Relaxed point defects in Ca3S2Ge2 (R-3m)

Each is one defect in a periodic cell, named by the atoms that it adds and removes. Nearby atoms may have rearranged, and its site needn't be the most stable one. Unless it was free, the lattice is the bulk crystal's, which may come from another functional.

One S vacancy (Ca27Ge18S17), relaxed in r2SCAN:
62
Lattice="6.02 10.427 0 6.02 -10.427 0 -4.0134 -18.5369 -11.55" pbc="T T T"
S 2.003 -24.331 -9.908
S 0.001 -20.855 -9.903
S 4.013 -20.85 -9.908
S -2.006 -17.378 -9.905
S 2.011 -17.377 -9.908
S 6.015 -17.375 -9.913
S 0.003 -13.904 -9.905
S 4.014 -13.907 -9.908
S 2.006 -10.428 -9.905
Ca 2.006 -19.697 -8.262
Ca 0 -16.221 -8.264
Ca 4.013 -16.22 -8.267
Ca -2.009 -12.743 -8.264
Ca 2.007 -12.744 -8.264
Ca 6.021 -12.743 -8.262
Ca 0 -9.268 -8.267
Ca 4.014 -9.269 -8.267
Ca 2.006 -5.793 -8.267
Ge 4.017 -18.537 -6.292
Ge 2.007 -15.061 -6.295
Ge 6.022 -15.064 -6.292
Ge 0 -11.583 -6.292
Ge 4.012 -11.583 -6.292
Ge 8.028 -11.586 -6.289
Ge 2.006 -8.109 -6.303
Ge 6.017 -8.11 -6.292
Ge 4.011 -4.636 -6.292
Ge 4.013 -13.903 -5.255
Ge 2.007 -10.419 -5.252
Ge 6.016 -10.425 -5.251
Ge 0.006 -6.955 -5.251
Ge 4.007 -6.955 -5.252
Ge 8.027 -6.951 -5.255
Ge 6.02 -3.476 -5.255
Ge 2.007 -3.481 -5.249
Ge 4.018 0.003 -5.249
Ca 6.02 -12.744 -3.285
Ca 4.011 -9.267 -3.286
Ca 8.027 -9.269 -3.285
Ca 2.006 -5.796 -3.285
Ca 6.017 -5.794 -3.287
Ca 10.036 -5.794 -3.287
Ca 4.013 -2.317 -3.286
Ca 8.027 -2.314 -3.287
Ca 6.022 1.16 -3.285
S 8.026 -4.634 -1.651
S 6.016 -8.11 -1.649
S 4.011 -4.638 -1.649
S 2.007 -1.159 -1.648
S 6.022 -1.155 -1.649
S 10.032 -1.155 -1.649
S 4.018 2.317 -1.648
S 6.022 5.789 -1.648
Ca 6.019 -10.427 -0.002
Ca 8.027 -6.952 -0.004
Ca 4.017 -6.949 0
Ca 2.007 -3.477 -0.002
Ca 6.019 -3.475 -0.004
Ca 10.034 -3.476 -0.004
Ca 4.014 0 -0.002
Ca 8.026 -0.005 0
Ca 6.016 3.478 0.001
